Relaxed structures from a DFT study of these cases:
- HfCl4 adsorbed on a full inhibitor layer of aniline (bound by aniline → C6H6N* + H*; 4.5 per nm²) on bare C54-TiSi2(001)
- the reaction [C6H6N]* + HfCl4 → Cl* + [C6H6N]HfCl3 at a full inhibitor layer of aniline (bound by aniline → C6H6N* + H*; 4.5 per nm²) on bare C54-TiSi2(001)
- the reaction HfCl4 → HfCl3* + Cl* at a full inhibitor layer of aniline (bound by aniline → C6H6N* + H*; 4.5 per nm²) on bare C54-TiSi2(001)
- HfCl4 adsorbed on a full inhibitor layer of aniline (bound by aniline → C6H6N* + H*; 4.5 per nm²), less one molecule per cell, on bare C54-TiSi2(001)
- the reaction [C6H6N]* + HfCl4 → Cl* + [C6H6N]HfCl3 at a full inhibitor layer of aniline (bound by aniline → C6H6N* + H*; 4.5 per nm²), less one molecule per cell, on bare C54-TiSi2(001)
- the reaction HfCl4 → HfCl3* + Cl* at a full inhibitor layer of aniline (bound by aniline → C6H6N* + H*; 4.5 per nm²), less one molecule per cell, on bare C54-TiSi2(001)

They can include metastable forms and reference structures, such as a clean host or a free molecule. Learned potentials proposed many of the starting structures, and made any amorphous part.

A slab (C42Cl4H49HfN7Si64Ti32), relaxed in r2SCAN+rVV10 with the first 48 atoms held:
199
Lattice="12.5473 0 0 -1.763 12.492 0 0 0 30" pbc="T T F"
Si 4.962 0.254 6
Ti 2.242 0.781 6
Si 12.07 1.307 6
Si 9.447 1.816 6
Ti 6.727 2.342 6
Si 4.008 2.869 6
Si 1.384 3.377 6
Ti 11.212 3.904 6
Si 8.493 4.43 6
Si 5.869 4.939 6
Ti 3.15 5.465 6
Si 0.43 5.992 6
Si 10.354 6.5 6
Ti 7.634 7.027 6
Si 4.915 7.553 6
Si 2.292 8.062 6
Ti -0.428 8.588 6
Si 9.4 9.115 6
Si 6.776 9.623 6
Ti 4.057 10.15 6
Si 1.338 10.676 6
Si -1.286 11.184 6
Ti 8.542 11.711 6
Si 5.822 12.238 6
Ti 0 0 8.127
Si 9.828 0.527 8.127
Si 7.204 1.035 8.127
Ti 4.485 1.562 8.127
Si 1.765 2.088 8.127
Si 11.689 2.596 8.127
Ti 8.97 3.123 8.127
Si 6.25 3.65 8.127
Si 3.627 4.158 8.127
Ti 0.907 4.684 8.127
Si 10.735 5.211 8.127
Si 8.112 5.719 8.127
Ti 5.392 6.246 8.127
Si 2.673 6.773 8.127
Si 0.049 7.281 8.127
Ti 9.877 7.808 8.127
Si 7.158 8.334 8.127
Si 4.534 8.842 8.127
Ti 1.815 9.369 8.127
Si -0.905 9.896 8.127
Si 9.019 10.404 8.127
Ti 6.299 10.931 8.127
Si 3.58 11.457 8.127
Si 0.956 11.965 8.127
Ti 6.267 0.006 10.207
Si 3.583 0.481 10.247
Si 0.94 1.042 10.229
Si 8.088 2 10.214
Ti 11.655 6.265 10.238
Si 8.978 6.728 10.243
Ti 10.783 1.545 10.262
Si 5.387 2.581 10.269
Ti 2.676 3.126 10.323
Si -0.009 3.657 10.281
Si 9.87 4.156 10.264
Si 4.411 5.203 10.288
Si 1.816 5.756 10.331
Si 6.289 7.313 10.297
Si 0.907 8.287 10.289
Si 10.815 8.857 10.292
Ti 8.112 9.36 10.294
Si 5.397 9.902 10.301
Si 2.75 10.401 10.283
Ti 0.057 10.909 10.296
Si 9.875 11.413 10.27
Si 7.211 11.979 10.292
Ti 7.164 4.696 10.381
Ti 3.609 7.825 10.363
Si 7.7 3.1 12.242
Si 5.749 1.328 12.302
Si 3.193 1.649 12.298
Si 10.261 2.905 12.301
Si -0.648 4.942 12.287
Si 11.14 7.626 12.345
Si 8.569 7.845 12.292
Si 0.602 9.471 12.343
Si 7.846 10.793 12.315
Si 4.775 11.245 12.271
Si -0.44 12.285 12.342
Si 11.286 0.312 12.363
Ti 0.455 2.317 12.424
Si 4.124 6.386 12.361
Ti 4.97 3.845 12.522
Ti 9.325 5.36 12.49
Si 6.655 6.2 12.513
Ti 5.902 8.67 12.548
Ti 8.487 0.715 12.628
Si 2.401 4.375 12.609
Si 3.231 9.163 12.566
Ti 2.232 11.663 12.599
Ti 1.269 6.958 12.734
Ti 10.435 10.225 12.677
H 6.781 10.235 13.308
H 0.088 5.606 13.502
H 5.476 11.865 13.505
H 11.8 1.273 13.6
H 3.553 3.795 13.571
H -0.917 11.49 13.618
N 1.377 3.543 14.014
H 6.761 6.086 14.133
N 4.295 9.07 14.151
H 0.75 4.28 14.325
H 7.714 4.244 14.379
H 4.309 10.065 14.37
N 8.654 4.649 14.507
N 8.879 0.502 14.585
H 9.636 9.159 14.645
N 9.944 10.13 14.594
N 2.247 11.636 14.56
H 11.163 3.653 14.689
N 1.409 7.187 14.709
H 9.803 0.125 14.781
H 4.319 6.376 14.809
H 2.013 8.009 14.76
H 2.943 12.355 14.784
H 1.516 0.996 14.877
Cl 5.548 3.958 14.852
H 0.089 10.045 14.947
H 6.593 1.761 14.961
Cl 7.257 8.546 14.982
C 1.998 3.056 15.227
H 12.356 0.116 15.383
Cl 10.304 7.029 15.437
C 4.423 8.442 15.425
C 1.91 1.717 15.583
C 10.567 3.499 15.577
C 9.244 3.932 15.588
H -0.296 5.284 15.606
Hf 8.076 6.373 15.618
C 4.469 7.067 15.631
C 8.145 0.513 15.754
C 6.947 1.237 15.838
H 2.682 4.995 15.824
C 0.633 10.318 15.843
C 1.79 11.102 15.757
C 9.86 10.65 15.875
C 1.123 6.842 16.029
C 2.562 3.963 16.121
C 10.26 11.958 16.18
H 4.738 10.357 16.339
C 0.232 5.821 16.38
C 4.676 9.288 16.507
H 12.135 2.549 16.646
C 11.1 2.867 16.681
C 8.481 3.74 16.745
H 7.421 3.988 16.743
H 9.095 8.846 16.783
C 2.279 1.308 16.858
C 4.72 6.564 16.901
H 2.425 8.331 16.869
H 7.712 11.727 16.865
H 3.37 11.978 16.901
C 6.821 12.336 16.912
C 6.284 1.391 17.045
H 4.758 5.491 17.035
C 9.407 9.859 16.953
C 2.464 11.397 16.953
H 2.143 0.277 17.142
H 5.385 1.997 17.075
C 1.755 7.514 17.089
H -0.739 9.307 17.124
C 0.148 9.922 17.08
C 2.931 3.554 17.394
C 10.276 12.403 17.495
H -0.127 0.896 17.71
C -0.042 5.525 17.705
C 2.77 2.228 17.774
C 10.342 2.7 17.839
C 4.897 8.784 17.778
C 9.039 3.156 17.877
H 11.77 4.769 17.936
Cl 7.971 6.63 17.971
C 4.906 7.414 17.985
H 3.314 4.284 18.097
C 6.137 12.468 18.109
C 6.761 0.774 18.198
C 1.968 11.012 18.184
C 0.78 10.295 18.26
C 9.398 10.321 18.255
C 1.525 7.178 18.411
C 9.853 11.601 18.545
H 5.082 9.473 18.594
H 10.772 2.216 18.707
C 0.611 6.186 18.736
H 3.035 1.904 18.775
H 8.434 3.032 18.765
H 5.097 7.006 18.969
H 9.05 9.658 19.041
H 6.517 11.955 18.987
H 6.243 0.898 19.142
H 2.51 11.288 19.083
H 2.047 7.727 19.186
H 0.369 9.99 19.214
H 9.88 11.969 19.563
H 0.401 5.937 19.769

A slab (C42H49N7Si64Ti32), relaxed in r2SCAN+rVV10 with the first 48 atoms held:
194
Lattice="12.5473 0 0 -1.763 12.492 0 0 0 27.5" pbc="T T F"
Si 4.962 0.254 6
Ti 2.242 0.781 6
Si 12.07 1.307 6
Si 9.447 1.816 6
Ti 6.727 2.342 6
Si 4.008 2.869 6
Si 1.384 3.377 6
Ti 11.212 3.904 6
Si 8.493 4.43 6
Si 5.869 4.939 6
Ti 3.15 5.465 6
Si 0.43 5.992 6
Si 10.354 6.5 6
Ti 7.634 7.027 6
Si 4.915 7.553 6
Si 2.292 8.062 6
Ti -0.428 8.588 6
Si 9.4 9.115 6
Si 6.776 9.623 6
Ti 4.057 10.15 6
Si 1.338 10.676 6
Si -1.286 11.184 6
Ti 8.542 11.711 6
Si 5.822 12.238 6
Ti 0 0 8.127
Si 9.828 0.527 8.127
Si 7.204 1.035 8.127
Ti 4.485 1.562 8.127
Si 1.765 2.088 8.127
Si 11.689 2.596 8.127
Ti 8.97 3.123 8.127
Si 6.25 3.65 8.127
Si 3.627 4.158 8.127
Ti 0.907 4.684 8.127
Si 10.735 5.211 8.127
Si 8.112 5.719 8.127
Ti 5.392 6.246 8.127
Si 2.673 6.773 8.127
Si 0.049 7.281 8.127
Ti 9.877 7.808 8.127
Si 7.158 8.334 8.127
Si 4.534 8.842 8.127
Ti 1.815 9.369 8.127
Si -0.905 9.896 8.127
Si 9.019 10.404 8.127
Ti 6.299 10.931 8.127
Si 3.58 11.457 8.127
Si 0.956 11.965 8.127
Ti 6.275 0.001 10.229
Si 0.941 1.037 10.245
Si 5.408 2.572 10.247
Ti 11.662 6.261 10.231
Si 3.582 0.48 10.255
Ti 10.764 1.553 10.303
Si 8.068 2.048 10.264
Si 0.001 3.643 10.293
Si 9.87 4.168 10.273
Ti 7.166 4.684 10.314
Si 4.421 5.21 10.255
Si 1.808 5.753 10.317
Si 8.977 6.729 10.256
Si 6.309 7.289 10.264
Ti 3.597 7.848 10.32
Si 0.897 8.301 10.283
Si 10.807 8.843 10.295
Ti 8.101 9.378 10.296
Si 5.392 9.885 10.273
Si 2.739 10.404 10.284
Ti 0.05 10.911 10.295
Si 9.854 11.427 10.279
Si 7.221 11.989 10.307
Ti 2.689 3.136 10.356
Si 5.769 1.355 12.299
Si 3.203 1.64 12.314
Si 7.712 3.235 12.307
Si -0.623 4.94 12.277
Si 4.038 6.428 12.289
Si 11.141 7.594 12.334
Si 8.523 7.902 12.283
Si 0.613 9.489 12.343
Si 4.829 11.189 12.272
Si 11.25 0.282 12.413
Ti 0.439 2.291 12.448
Si 10.27 2.964 12.361
Ti 5.019 3.862 12.419
Si 6.523 5.996 12.427
Si 7.724 10.677 12.408
Si -0.479 12.249 12.362
Ti 5.87 8.561 12.477
Ti 9.335 5.442 12.572
Si 3.259 9.171 12.563
Ti 10.407 10.156 12.621
Ti 2.257 11.659 12.594
Ti 8.465 0.735 12.66
Si 2.49 4.329 12.709
Ti 1.292 6.978 12.66
H 0.148 5.592 13.47
H 5.541 11.799 13.517
H 11.775 1.26 13.64
H 6.063 4.927 13.648
H 6.972 9.88 13.568
H -0.98 11.411 13.619
H 3.762 3.979 13.757
N 1.392 3.54 14.055
N 4.435 8.955 14.143
H 0.756 4.289 14.32
H 4.461 9.935 14.423
N 9.042 5.363 14.525
H 9.667 8.779 14.544
N 9.885 9.774 14.512
N 2.362 11.68 14.543
N 8.712 0.786 14.631
N 1.467 7.239 14.615
H 4.3 6.229 14.673
H 3.08 12.391 14.719
H 11.173 3.795 14.798
H 8.296 6.012 14.773
H 2.369 7.691 14.759
H 9.587 0.335 14.897
H 1.536 0.968 14.933
H 6.594 2.396 14.859
H 0.149 10.245 15.075
H 11.46 6.576 15.155
C 1.907 3.053 15.316
C 4.784 8.233 15.324
H 10.391 12.277 15.347
C 4.709 6.846 15.464
C 9.364 4.597 15.633
C 1.859 1.707 15.659
C 10.516 3.799 15.657
C 7.934 0.97 15.758
C 6.826 1.837 15.757
C 9.72 10.275 15.784
C 1.98 11.155 15.767
C 0.895 7.057 15.864
C 0.779 10.45 15.933
H 2.377 5.035 15.986
C -0.448 6.685 16.025
C 10.031 11.605 16.117
C 2.337 3.988 16.258
H 5.363 10.062 16.306
C 5.289 8.982 16.398
C 5.125 6.23 16.639
H 9.003 8.401 16.571
H 5.049 5.152 16.716
H 11.777 2.495 16.772
C 10.857 3.07 16.783
C 8.564 4.628 16.788
H 7.664 5.235 16.785
C 9.256 9.43 16.813
H 3.715 11.918 16.778
C 6.077 2.042 16.905
H 5.224 2.712 16.868
H 2.696 7.582 16.926
C 2.779 11.388 16.899
C 8.236 0.3 16.961
C 2.187 1.307 16.952
C 1.672 7.24 17.025
H 7.318 12.113 16.986
H 2.113 0.261 17.219
C 0.367 10.064 17.199
C 11.578 6.474 17.295
H -0.571 9.533 17.311
H 10.541 6.18 17.398
C 9.934 12.042 17.43
C 2.661 3.587 17.545
C 5.691 8.365 17.57
H 11.972 0.569 17.671
C 5.617 6.981 17.699
C 2.578 2.245 17.899
C 10.056 3.106 17.919
C 8.908 3.893 17.911
C 7.491 0.525 18.108
C 6.408 1.402 18.094
C 9.152 9.88 18.117
C 2.361 10.993 18.158
H 2.96 4.336 18.271
C 1.149 7.005 18.282
C 1.14 10.346 18.32
C -0.179 6.615 18.429
H 6.073 8.974 18.38
C 9.5 11.189 18.441
H 5.94 6.494 18.611
H 10.32 2.529 18.797
H 8.264 3.921 18.782
H 2.818 1.924 18.906
H 8.813 9.197 18.889
H 7.762 0.006 19.022
H 5.821 1.569 18.99
H 2.991 11.206 19.016
H 1.778 7.152 19.152
H 0.799 10.043 19.303
H -0.597 6.431 19.412
H 9.432 11.543 19.462

A slab (C36ClH43N6Si64Ti32), relaxed in r2SCAN+rVV10 with the first 48 atoms held:
182
Lattice="12.5473 0 0 -1.763 12.492 0 0 0 30" pbc="T T F"
Si 4.962 0.254 6
Ti 2.242 0.781 6
Si 12.07 1.307 6
Si 9.447 1.816 6
Ti 6.727 2.342 6
Si 4.008 2.869 6
Si 1.384 3.377 6
Ti 11.212 3.904 6
Si 8.493 4.43 6
Si 5.869 4.939 6
Ti 3.15 5.465 6
Si 0.43 5.992 6
Si 10.354 6.5 6
Ti 7.634 7.027 6
Si 4.915 7.553 6
Si 2.292 8.062 6
Ti -0.428 8.588 6
Si 9.4 9.115 6
Si 6.776 9.623 6
Ti 4.057 10.15 6
Si 1.338 10.676 6
Si -1.286 11.184 6
Ti 8.542 11.711 6
Si 5.822 12.238 6
Ti 0 0 8.127
Si 9.828 0.527 8.127
Si 7.204 1.035 8.127
Ti 4.485 1.562 8.127
Si 1.765 2.088 8.127
Si 11.689 2.596 8.127
Ti 8.97 3.123 8.127
Si 6.25 3.65 8.127
Si 3.627 4.158 8.127
Ti 0.907 4.684 8.127
Si 10.735 5.211 8.127
Si 8.112 5.719 8.127
Ti 5.392 6.246 8.127
Si 2.673 6.773 8.127
Si 0.049 7.281 8.127
Ti 9.877 7.808 8.127
Si 7.158 8.334 8.127
Si 4.534 8.842 8.127
Ti 1.815 9.369 8.127
Si -0.905 9.896 8.127
Si 9.019 10.404 8.127
Ti 6.299 10.931 8.127
Si 3.58 11.457 8.127
Si 0.956 11.965 8.127
Si 8.068 2.095 10.25
Ti 3.605 7.793 10.217
Si 7.378 11.969 10.244
Si 3.586 0.494 10.274
Si 0.901 1.071 10.286
Ti 10.759 1.562 10.272
Si 5.407 2.591 10.251
Ti 2.702 3.118 10.311
Si -0.001 3.62 10.269
Si 9.883 4.18 10.28
Ti 7.169 4.695 10.294
Si 4.427 5.233 10.283
Si 1.835 5.732 10.284
Ti -0.872 6.227 10.29
Si 8.947 6.77 10.288
Si 6.305 7.299 10.29
Si 0.919 8.268 10.265
Si 10.786 8.836 10.298
Si 5.379 9.815 10.274
Si 2.742 10.38 10.271
Ti 0.054 10.904 10.268
Si 9.929 11.426 10.338
Ti 4.543 12.463 10.3
Ti 8.084 9.403 10.385
H 5.901 12.038 11.463
Si 5.741 1.408 12.334
Si 10.27 2.962 12.337
Si 7.694 3.288 12.303
Si 4.038 6.502 12.335
Si 11.161 7.615 12.347
Si 3.063 9.111 12.313
Si 0.539 9.47 12.3
Si -0.259 12.314 12.301
Si 11.079 0.247 12.4
Si 3.232 1.709 12.352
Ti 4.949 3.87 12.425
Si 2.397 4.495 12.422
Si -0.39 4.879 12.373
Si 6.605 5.957 12.435
Si 8.581 7.941 12.379
Si 4.895 10.928 12.394
Ti 8.455 0.815 12.584
Ti 0.471 2.368 12.596
Ti 9.396 5.438 12.59
Ti 5.761 8.486 12.614
Si 7.691 10.739 12.619
Ti 2.328 11.656 12.574
Ti 1.288 6.967 12.698
Ti 10.479 10.128 12.662
H 11.86 0.982 13.544
H -1.05 11.711 13.464
H 3.439 3.989 13.644
H 6.12 4.892 13.609
H 0.05 5.707 13.62
H 7.827 10.438 14.088
N 8.411 0.682 14.538
N 0.859 2.754 14.503
N 9.244 5.312 14.527
H 0.989 3.758 14.614
N 1.51 7.183 14.645
N 5.632 8.631 14.581
N 10.715 9.902 14.617
H 9.222 0.127 14.816
H 6.417 2.436 14.844
H 8.838 6.204 14.825
H 2.356 7.736 14.784
H 5.753 9.629 14.761
H -0.93 10.327 14.826
Cl 2.12 11.523 14.83
H 10.91 3.243 14.928
H 5.387 6 15.031
H 8.334 8.697 15.084
H 0.349 0.217 15.246
H 11.685 5.989 15.293
C 7.553 0.787 15.621
C 6.5 1.713 15.645
C 9.271 4.456 15.626
C 1.097 2.178 15.741
C 10.175 3.389 15.71
C 5.376 8.014 15.791
C 10.3 9.273 15.777
C 5.296 6.618 15.914
C 1.056 6.796 15.901
C 9.035 8.676 15.911
C 0.796 0.836 16.016
C -0.171 6.142 16.113
H 1.862 4.012 16.581
H 7.686 5.487 16.643
C 5.597 1.738 16.695
H 4.767 2.437 16.67
C 8.395 4.671 16.701
C 5.946 12.434 16.734
C 10.198 2.572 16.831
C 1.64 2.966 16.774
H -0.383 9.665 16.78
H 6.783 11.739 16.754
H 10.925 1.769 16.884
H 2.795 7.595 16.883
C 11.166 9.249 16.888
H 5.225 9.868 16.875
C 1.859 7.066 17.024
C 5.216 8.786 16.958
C 8.656 8.108 17.121
H 5.108 4.941 17.224
C 5.141 6.024 17.158
H 7.669 7.676 17.216
C 1.021 0.311 17.279
C -0.536 5.727 17.385
H 11.061 5.229 17.524
H -1.01 11.772 17.478
C 5.738 0.869 17.772
C 8.42 3.849 17.815
C 5.05 12.477 17.79
C 9.323 2.792 17.888
C 1.871 2.428 18.028
C 10.774 8.688 18.088
C 9.512 8.115 18.216
C 5.065 8.184 18.196
C 1.564 1.096 18.291
C 1.484 6.649 18.29
C 5.045 6.796 18.311
C 0.29 5.962 18.479
H 5.02 0.883 18.582
H 7.724 4.031 18.626
H 5.189 11.809 18.633
H 9.344 2.147 18.758
H 2.282 3.061 18.807
H -1.08 8.678 18.921
H 2.136 6.863 19.129
H 4.962 8.805 19.079
H 9.202 7.668 19.153
H 1.735 0.676 19.274
H 4.936 6.324 19.28
H -0.006 5.629 19.467

A slab (C36Cl4H42HfN6Si64Ti32), relaxed in r2SCAN+rVV10 with the first 48 atoms held:
185
Lattice="12.5473 0 0 -1.763 12.492 0 0 0 30" pbc="T T F"
Si 4.962 0.254 6
Ti 2.242 0.781 6
Si 12.07 1.307 6
Si 9.447 1.816 6
Ti 6.727 2.342 6
Si 4.008 2.869 6
Si 1.384 3.377 6
Ti 11.212 3.904 6
Si 8.493 4.43 6
Si 5.869 4.939 6
Ti 3.15 5.465 6
Si 0.43 5.992 6
Si 10.354 6.5 6
Ti 7.634 7.027 6
Si 4.915 7.553 6
Si 2.292 8.062 6
Ti -0.428 8.588 6
Si 9.4 9.115 6
Si 6.776 9.623 6
Ti 4.057 10.15 6
Si 1.338 10.676 6
Si -1.286 11.184 6
Ti 8.542 11.711 6
Si 5.822 12.238 6
Ti 0 0 8.127
Si 9.828 0.527 8.127
Si 7.204 1.035 8.127
Ti 4.485 1.562 8.127
Si 1.765 2.088 8.127
Si 11.689 2.596 8.127
Ti 8.97 3.123 8.127
Si 6.25 3.65 8.127
Si 3.627 4.158 8.127
Ti 0.907 4.684 8.127
Si 10.735 5.211 8.127
Si 8.112 5.719 8.127
Ti 5.392 6.246 8.127
Si 2.673 6.773 8.127
Si 0.049 7.281 8.127
Ti 9.877 7.808 8.127
Si 7.158 8.334 8.127
Si 4.534 8.842 8.127
Ti 1.815 9.369 8.127
Si -0.905 9.896 8.127
Si 9.019 10.404 8.127
Ti 6.299 10.931 8.127
Si 3.58 11.457 8.127
Si 0.956 11.965 8.127
Si 5.39 2.604 10.249
Ti 3.599 7.812 10.221
Si 3.576 0.483 10.265
Si 0.911 1.053 10.314
Ti 10.754 1.565 10.265
Si 8.058 2.075 10.261
Ti 2.686 3.136 10.316
Si -0.024 3.621 10.28
Si 9.891 4.17 10.296
Ti 7.169 4.695 10.294
Si 4.429 5.234 10.27
Si 1.836 5.75 10.271
Ti -0.863 6.23 10.287
Si 8.953 6.753 10.277
Si 6.307 7.301 10.281
Si 0.912 8.304 10.29
Si 10.797 8.828 10.277
Si 5.383 9.838 10.259
Si 2.729 10.421 10.274
Ti 0.03 10.917 10.255
Si 9.883 11.453 10.312
Si 7.236 11.983 10.288
Ti 4.533 12.473 10.308
Ti 8.091 9.389 10.363
Si 5.77 1.443 12.318
Si 3.23 1.706 12.314
Si 7.673 3.281 12.307
Si 4.053 6.505 12.301
Si 11.158 7.608 12.32
Si 8.582 7.937 12.335
Si 3.159 9.21 12.313
Si 0.604 9.58 12.337
Si 5.122 11.016 12.32
Si 11.048 0.216 12.364
Si 10.243 2.929 12.367
Ti 4.937 3.887 12.431
Si 2.408 4.539 12.449
Si -0.42 4.918 12.385
Si 6.589 5.95 12.425
Si -0.266 12.23 12.363
Ti 10.481 10.132 12.517
Ti 8.427 0.797 12.586
Ti 0.438 2.337 12.61
Ti 9.363 5.438 12.597
Ti 5.777 8.477 12.608
Si 7.651 10.719 12.567
Ti 2.341 11.694 12.596
Ti 1.317 6.975 12.666
H 11.957 0.916 13.432
H -1.109 11.541 13.498
H 6.104 4.901 13.615
H 0.061 5.706 13.644
H 3.4 4.04 13.667
H 7.808 10.443 14.048
N 8.329 0.552 14.535
N 0.72 2.794 14.507
N 9.097 5.498 14.54
N 1.667 7.197 14.599
N 5.864 8.527 14.579
N 2.531 11.743 14.602
H 7.092 12.173 14.649
H -0.102 3.363 14.724
H 8.589 6.378 14.65
H 2.635 7.495 14.715
H 2.941 1.361 14.834
H 4.828 6.079 14.825
H 6.24 9.448 14.808
H 3.369 12.291 14.806
H 0.384 10.173 14.883
Cl 10.344 9.616 15.04
H 6.964 2.775 15.161
H 10.435 3.266 15.179
H -0.92 6.711 15.22
C 1.513 2.762 15.634
C 2.686 1.995 15.675
C 7.868 0.917 15.781
C 9.209 4.926 15.794
C 5.159 6.517 15.758
C 5.696 7.815 15.751
C 0.872 10.44 15.814
C 2.055 11.217 15.765
Cl 11.414 0.285 15.92
C 1.131 6.987 15.856
C 7.151 2.107 15.995
C 9.979 3.776 16.023
C -0.236 6.734 16.061
H 7.943 6.398 16.729
H 6.935 11.672 16.745
H 4.421 1.447 16.787
C 3.509 2.026 16.785
C 1.173 3.515 16.774
H 0.264 4.107 16.769
C 8.124 0.09 16.894
H 4.554 4.825 16.903
C 8.56 5.52 16.892
C 5.007 5.809 16.938
H 3.007 7.312 16.853
C 1.96 7.071 16.989
C 6.057 8.375 16.993
H -0.287 9.037 16.981
H 6.474 9.377 17.018
C 0.48 9.82 17.015
Hf -1.57 11.182 16.965
C 2.764 11.376 16.981
H 3.691 11.942 16.971
C 6.724 2.446 17.268
C 10.143 3.282 17.308
C -0.73 6.556 17.347
H 6.199 3.382 17.412
H 10.756 2.403 17.465
H 10.76 6.38 17.483
C 3.175 2.785 17.901
C 1.991 3.516 17.89
C 7.685 0.436 18.161
C 8.716 5.01 18.17
C 5.373 6.371 18.156
C 5.895 7.663 18.172
C 1.17 10.037 18.203
C 2.323 10.82 18.164
C 1.463 6.864 18.262
C 6.975 1.617 18.357
C 9.525 3.9 18.391
Cl 9.616 9.96 18.385
Cl 1.077 0.19 18.505
C 0.11 6.603 18.455
H 3.82 2.788 18.772
H 1.699 4.099 18.754
H 8.207 5.493 18.996
H 6.145 12.275 18.997
H 5.245 5.816 19.078
H 2.142 6.923 19.106
H 6.186 8.123 19.11
H 0.832 9.576 19.121
H 2.897 10.985 19.068
H 6.644 1.901 19.349
H 9.657 3.504 19.39
H -0.292 6.449 19.45

A slab (C36H42N6Si64Ti32), relaxed in r2SCAN+rVV10 with the first 48 atoms held:
180
Lattice="12.5473 0 0 -1.763 12.492 0 0 0 27.5" pbc="T T F"
Si 4.962 0.254 6
Ti 2.242 0.781 6
Si 12.07 1.307 6
Si 9.447 1.816 6
Ti 6.727 2.342 6
Si 4.008 2.869 6
Si 1.384 3.377 6
Ti 11.212 3.904 6
Si 8.493 4.43 6
Si 5.869 4.939 6
Ti 3.15 5.465 6
Si 0.43 5.992 6
Si 10.354 6.5 6
Ti 7.634 7.027 6
Si 4.915 7.553 6
Si 2.292 8.062 6
Ti -0.428 8.588 6
Si 9.4 9.115 6
Si 6.776 9.623 6
Ti 4.057 10.15 6
Si 1.338 10.676 6
Si -1.286 11.184 6
Ti 8.542 11.711 6
Si 5.822 12.238 6
Ti 0 0 8.127
Si 9.828 0.527 8.127
Si 7.204 1.035 8.127
Ti 4.485 1.562 8.127
Si 1.765 2.088 8.127
Si 11.689 2.596 8.127
Ti 8.97 3.123 8.127
Si 6.25 3.65 8.127
Si 3.627 4.158 8.127
Ti 0.907 4.684 8.127
Si 10.735 5.211 8.127
Si 8.112 5.719 8.127
Ti 5.392 6.246 8.127
Si 2.673 6.773 8.127
Si 0.049 7.281 8.127
Ti 9.877 7.808 8.127
Si 7.158 8.334 8.127
Si 4.534 8.842 8.127
Ti 1.815 9.369 8.127
Si -0.905 9.896 8.127
Si 9.019 10.404 8.127
Ti 6.299 10.931 8.127
Si 3.58 11.457 8.127
Si 0.956 11.965 8.127
Ti 10.753 1.569 10.246
Si 5.385 2.612 10.246
Ti 3.604 7.822 10.204
Si 3.571 0.488 10.283
Si 0.935 1.039 10.309
Si 8.059 2.058 10.264
Ti 2.681 3.139 10.337
Si -0.023 3.621 10.312
Si 9.883 4.173 10.276
Ti 7.173 4.684 10.309
Si 4.436 5.24 10.286
Si 1.853 5.757 10.276
Si 8.949 6.739 10.27
Si 6.314 7.303 10.284
Si 0.91 8.315 10.294
Si 10.816 8.825 10.254
Ti 8.109 9.374 10.314
Si 5.406 9.831 10.264
Si 2.74 10.415 10.287
Ti 0.031 10.921 10.253
Si 9.868 11.466 10.278
Si 7.225 11.976 10.28
Ti 4.534 12.462 10.319
Ti -0.857 6.223 10.351
Si 11.082 0.274 12.33
Si 5.78 1.464 12.303
Si 10.324 2.969 12.323
Si 7.717 3.248 12.322
Si 4.048 6.551 12.307
Si 11.14 7.663 12.338
Si 8.564 7.937 12.32
Si 3.181 9.173 12.325
Si 0.566 9.581 12.342
Si 5.116 10.983 12.337
Si 3.215 1.698 12.358
Ti 4.886 3.874 12.441
Si 6.546 5.935 12.43
Ti 10.336 10.126 12.414
Si -0.356 12.165 12.394
Si 2.294 4.557 12.465
Si -0.319 4.909 12.52
Si 7.753 10.71 12.457
Ti 8.474 0.744 12.59
Ti 0.457 2.276 12.636
Ti 9.32 5.43 12.578
Ti 1.428 7.076 12.64
Ti 5.842 8.514 12.633
Ti 2.329 11.684 12.596
H 11.857 0.913 13.539
H -1.197 11.372 13.535
H 6.045 4.901 13.625
H 3.353 4.071 13.659
H 8.761 10.24 13.689
H -0.597 5.187 13.982
N 0.785 2.727 14.521
N 8.986 5.425 14.51
N 2.646 11.651 14.511
N 8.561 0.594 14.558
H 0.276 3.613 14.605
N 1.469 7.12 14.597
N 5.931 8.57 14.608
H 9.371 0 14.737
H 8.384 6.226 14.706
H 3.456 12.254 14.675
H 4.706 6.204 14.843
H 2.463 7.218 14.819
H 10.662 3.383 14.912
H 11.356 7.216 14.909
H 6.311 9.485 14.851
H 6.514 2.257 14.995
H 2.304 0.625 15.216
H 0.311 10.546 15.166
C 9.142 4.7 15.679
C 2.346 11.002 15.698
C 7.912 0.806 15.758
C 1.36 2.486 15.754
C 10.07 3.655 15.778
C 5.069 6.612 15.778
C 0.77 7 15.783
C -0.632 7.055 15.824
C 5.718 7.858 15.774
C 6.821 1.685 15.864
C 1.065 10.487 15.944
C 2.142 1.349 16.006
H 4.309 11.293 16.525
H 0.555 4.294 16.613
H 7.651 5.828 16.749
C 3.311 10.914 16.713
C 1.169 3.417 16.793
C 8.383 5.029 16.816
C 8.327 0.13 16.921
H 4.365 4.949 16.921
H 7.424 11.961 16.863
H 10.979 2.182 17.03
C 10.245 2.979 16.974
C 4.879 5.905 16.956
C 1.457 6.834 16.999
H 2.541 6.829 16.993
C 11.236 6.926 17.025
H 10.155 6.973 17.031
C 6.15 8.368 17.015
H 6.641 9.337 17.041
C 6.165 1.855 17.073
H 5.322 2.535 17.127
C 0.745 9.975 17.189
C 2.709 1.157 17.256
H 3.309 0.275 17.439
H -0.254 9.597 17.37
C 1.745 3.217 18.035
C 8.564 4.348 18.006
C 2.986 10.385 17.952
C 7.667 0.31 18.126
C 9.501 3.323 18.098
C 6.575 1.167 18.211
C 5.314 6.421 18.172
C -0.62 6.727 18.217
C 0.77 6.692 18.191
C 5.949 7.66 18.189
C 1.695 9.935 18.206
C 2.52 2.087 18.276
H 3.746 10.336 18.723
H 1.579 3.95 18.817
H 7.961 4.617 18.867
H 9.64 2.788 19.029
H 6.247 12.268 19.005
H 6.051 1.301 19.149
H 5.158 5.868 19.091
H 1.331 6.565 19.111
H 11.386 6.61 19.148
H 6.291 8.082 19.127
H 2.968 1.924 19.249
H 1.433 9.534 19.177
